Relaxed crystal structures

ZnAl2GeO6 (R3), relaxed in r2SCAN:
{"group": "R3", "cell": {"a": 4.879, "c": 13.206}, "sites": [["Zn", "3a", 0, 0, 0.365], ["Ge", "3a", 0, 0, 0.1487], ["Al", "3a", 0, 0, 0.6396], ["Al", "3a", 0, 0, 0.8445], ["O", "9b", 0.3131, -0.0071, 0.2383], ["O", "9b", 0.6895, 0.9637, 0.7449]]}

GaAlGeO5 (Cc), relaxed in r2SCAN:
{"group": "Cc", "cell": {"a": 9.679, "b": 4.88, "c": 6.809, "beta": 111.3}, "sites": [["Ge", "4a", 0, -0.0008, 0], ["Al", "4a", 0.1283, 0.4926, 0.2272], ["Ga", "4a", 0.8588, 0.4888, 0.2772], ["O", "4a", 0.0868, 0.3317, 0.4574], ["O", "4a", 0.9207, 0.3364, 0.056], ["O", "4a", 0.1803, 0.1611, 0.1503], ["O", "4a", 0.8122, 0.1384, 0.3531], ["O", "4a", 0.0035, 0.8053, 0.2526]]}
